Relaxed crystal structures

Cu2In2O5 (Pna21), relaxed in r2SCAN:
{"group": "Pna2_1", "cell": {"a": 10.577, "b": 3.296, "c": 12.3}, "sites": [["In", "4a", 0.0384, 0.2093, 0], ["In", "4a", 0.2116, 0.2115, 0.3296], ["Cu", "4a", 0.0095, 0.337, 0.7181], ["Cu", "4a", 0.2401, 0.1533, 0.6119], ["O", "4a", 0.071, 0.2885, 0.5678], ["O", "4a", 0.0776, 0.7245, 0.3587], ["O", "4a", 0.1244, 0.3107, 0.1653], ["O", "4a", 0.1723, 0.7089, 0.9714], ["O", "4a", 0.1787, 0.205, 0.7623]]}

CuF2·2H2O (Pna21), relaxed in r2SCAN:
{"group": "Pna2_1", "cell": {"a": 6.31, "b": 9.589, "c": 4.877}, "sites": [["Cu", "4a", 0.1262, 0.1126, 0], ["F", "4a", 0.2921, 0.2332, 0.2213], ["F", "4a", 0.0987, -0.0185, 0.2986], ["O", "4a", 0.1388, 0.2526, 0.7136], ["O", "4a", 0.3821, -0.0145, 0.7975], ["H", "4a", 0.1991, 0.2198, 0.5382], ["H", "4a", 0.2306, 0.3303, 0.7658], ["H", "4a", 0.4858, 0.976, 0.945], ["H", "4a", 0.3298, 0.8909, 0.7638]]}

Cu2Mn3Te4 (Pbcn), relaxed in r2SCAN:
{"group": "Pbcn", "cell": {"a": 6.893, "b": 16.662, "c": 7.226}, "sites": [["Cu", "8d", 0.0995, 0.0512, 0.0883], ["Mn", "4c", 0, 0.1945, 0.25], ["Mn", "4c", 0, 0.4398, 0.25], ["Mn", "4c", 0, 0.7111, 0.25], ["Te", "8d", 0.227, 0.4322, 0.914], ["Te", "8d", 0.2395, 0.3161, 0.4261]]}

LiCuMn3Te4 (Pna21), relaxed in r2SCAN:
{"group": "Pna2_1", "cell": {"a": 7.236, "b": 17.088, "c": 6.848}, "sites": [["Mn", "4a", 0.749, 0.0528, 0], ["Mn", "4a", 0.2529, 0.958, -0.0017], ["Mn", "4a", 0.7459, 0.8109, 0.0098], ["Cu", "4a", 0.5868, 0.1902, 0.9039], ["Li", "4a", 0.9375, 0.1983, 0.1361], ["Te", "4a", 0.5916, 0.1759, 0.2806], ["Te", "4a", 0.0773, 0.0608, 0.2644], ["Te", "4a", 0.9206, 0.1884, 0.7446], ["Te", "4a", 0.424, 0.0646, 0.7426]]}

Cu2Mn3Te4 (Pbcn), relaxed in r2SCAN:
{"group": "Pbcn", "cell": {"a": 7.119, "b": 17.173, "c": 7.347}, "sites": [["Cu", "8d", 0.093, 0.0535, 0.0879], ["Mn", "4c", 0, 0.4389, 0.25], ["Mn", "8d", 0.1267, 0.1865, 0.576], ["Te", "8d", 0.2285, 0.4405, 0.9123], ["Te", "8d", 0.244, 0.3236, 0.4225]]}

Cu2Mn3Te4 (Pna21), relaxed in r2SCAN:
{"group": "Pna2_1", "cell": {"a": 7.424, "b": 16.926, "c": 7.086}, "sites": [["Mn", "4a", 0.0834, 0.0583, 0.8777], ["Mn", "4a", 0.573, 0.1856, 0.875], ["Mn", "4a", 0.7157, 0.8178, 0.981], ["Cu", "4a", 0.4127, 0.0677, 0.093], ["Cu", "4a", 0.9267, 0.1906, 0.0913], ["Te", "4a", 0.5948, 0.1888, 0.2517], ["Te", "4a", 0.0948, 0.0718, 0.2569], ["Te", "4a", 0.9119, 0.1856, 0.7181], ["Te", "4a", 0.4152, 0.0586, 0.7217]]}

Cu2Mn3Se4 (Pna21), relaxed in r2SCAN:
{"group": "Pna2_1", "cell": {"a": 7.012, "b": 15.923, "c": 6.548}, "sites": [["Mn", "4a", 0.0791, 0.0549, 0.8777], ["Mn", "4a", 0.5892, 0.1834, 0.8758], ["Mn", "4a", 0.7178, 0.8153, 0.9787], ["Cu", "4a", 0.422, 0.0609, 0.1095], ["Cu", "4a", 0.931, 0.1911, 0.1189], ["Se", "4a", 0.5984, 0.1867, 0.26], ["Se", "4a", 0.1027, 0.0702, 0.2599], ["Se", "4a", 0.9258, 0.188, 0.732], ["Se", "4a", 0.41, 0.0629, 0.7319]]}

CuCr3Se5 (Pna21), relaxed in r2SCAN:
{"group": "Pna2_1", "cell": {"a": 6.397, "b": 18.228, "c": 6.15}, "sites": [["Cr", "4a", 0.0014, 0.0074, 0], ["Cr", "4a", 0.4974, 0.9057, -0.0035], ["Cr", "4a", -0.0038, 0.8007, -0.0002], ["Cu", "4a", 0.3344, 0.1996, 0.9115], ["Se", "4a", 0.3374, 0.1983, 0.2875], ["Se", "4a", 0.8378, 0.0963, 0.2756], ["Se", "4a", 0.319, 0, 0.2507], ["Se", "4a", 0.8321, 0.9039, 0.2291], ["Se", "4a", 0.3323, 0.8025, 0.2289]]}

CuCr3S5 (Pna21), relaxed in r2SCAN:
{"group": "Pna2_1", "cell": {"a": 6.065, "b": 17.25, "c": 5.828}, "sites": [["Cr", "4a", 0.0001, 0.0059, 0], ["Cr", "4a", 0.4973, 0.9061, 0.9981], ["Cr", "4a", 0.9982, 0.8009, -0.0018], ["Cu", "4a", 0.3371, 0.1996, 0.9149], ["S", "4a", 0.3366, 0.1978, 0.2893], ["S", "4a", 0.8366, 0.0956, 0.2748], ["S", "4a", 0.3177, 0.0003, 0.2506], ["S", "4a", 0.8335, 0.904, 0.2317], ["S", "4a", 0.3337, 0.8017, 0.225]]}

CuCr3TeS4 (Pna21), relaxed in r2SCAN:
{"group": "Pna2_1", "cell": {"a": 6.245, "b": 17.771, "c": 5.934}, "sites": [["Cr", "4a", -0.0004, 0.0066, -0.0045], ["Cr", "4a", 0.4936, 0.9104, 0.9957], ["Cr", "4a", 0.9796, 0.8059, 1], ["Cu", "4a", 0.3043, 0.1748, 0.9582], ["S", "4a", 0.3548, 0.1982, 0.3149], ["S", "4a", 0.8427, 0.0936, 0.2801], ["S", "4a", 0.3113, 0.0021, 0.2403], ["S", "4a", 0.8268, 0.9096, 0.2172], ["Te", "4a", 0.3185, 0.8048, 0.2782]]}

NH4CuF3 (Pna21), relaxed in r2SCAN:
{"group": "Pna2_1", "cell": {"a": 7.929, "b": 5.952, "c": 5.937}, "sites": [["Cu", "4a", 0.0001, 0.2477, 0], ["F", "4a", 0.2501, 0.2335, 0.9885], ["F", "4a", 0.0004, 0.4656, 0.2281], ["F", "4a", -0.0054, 0.0213, 0.781], ["N", "4a", 0.2512, 0.2385, 0.4967], ["H", "4a", 0.2565, 0.2079, 0.6657], ["H", "4a", 0.2447, 0.408, 0.472], ["H", "4a", 0.3563, 0.1749, 0.4185], ["H", "4a", 0.1475, 0.1612, 0.4282]]}
